Relaxed structures from a DFT study of a free-standing 2.32 nm thick (110) film of RuAl (Pm-3m); 11 atomic layers

They can include metastable forms, forms that only their symmetry keeps from distorting, and reference structures, such as a clean host or a free molecule. Many lattices were held, and may come from another functional.

A film (11 Al and 11 Ru atoms), relaxed in PBEsol:
22
Lattice="2.983 0 0 0 4.2186 0 0 0 36.1" pbc="T T F"
Al 1.492 2.109 7.546
Ru 0 0 7.56
Al 1.492 0 9.641
Ru 0 2.109 9.645
Ru 0 0 11.735
Al 1.492 2.109 11.734
Al 1.492 0 13.843
Ru 0 2.109 13.836
Ru 0 0 15.946
Al 1.492 2.109 15.944
Al 1.492 0 18.05
Ru 0 2.109 18.05
Ru 0 0 20.154
Al 1.492 2.109 20.156
Al 1.492 0 22.257
Ru 0 2.109 22.264
Ru 0 0 24.365
Al 1.492 2.109 24.366
Al 1.492 0 26.459
Ru 0 2.109 26.455
Ru 0 0 28.54
Al 1.492 2.109 28.554

A film (11 Al and 11 Ru atoms), relaxed in r2SCAN:
22
Lattice="2.983 0 0 0 4.2186 0 0 0 36.1" pbc="T T F"
Ru 0 0 7.516
Al 1.492 2.109 7.546
Al 1.492 0 9.614
Ru 0 2.109 9.63
Ru 0 0 11.72
Al 1.492 2.109 11.724
Al 1.492 0 13.833
Ru 0 2.109 13.831
Ru 0 0 15.942
Al 1.492 2.109 15.944
Al 1.492 0 18.05
Ru 0 2.109 18.05
Ru 0 0 20.158
Al 1.492 2.109 20.156
Al 1.492 0 22.267
Ru 0 2.109 22.269
Ru 0 0 24.38
Al 1.492 2.109 24.376
Al 1.492 0 26.486
Ru 0 2.109 26.47
Ru 0 0 28.584
Al 1.492 2.109 28.554

A film (11 Al and 11 Ru atoms, net moment 0.6 μB), relaxed in r2SCAN:
22
Lattice="2.983 0 0 0 4.2186 0 0 0 36.1" pbc="T T F"
Ru 0 0 7.514
Al 1.492 2.109 7.545
Al 1.492 0 9.616
Ru 0 2.109 9.629
Ru 0 0 11.721
Al 1.492 2.109 11.723
Al 1.492 0 13.833
Ru 0 2.109 13.832
Ru 0 0 15.942
Al 1.492 2.109 15.943
Al 1.492 0 18.05
Ru 0 2.109 18.05
Ru 0 0 20.158
Al 1.492 2.109 20.157
Al 1.492 0 22.267
Ru 0 2.109 22.268
Ru 0 0 24.379
Al 1.492 2.109 24.377
Al 1.492 0 26.484
Ru 0 2.109 26.471
Ru 0 0 28.586
Al 1.492 2.109 28.555
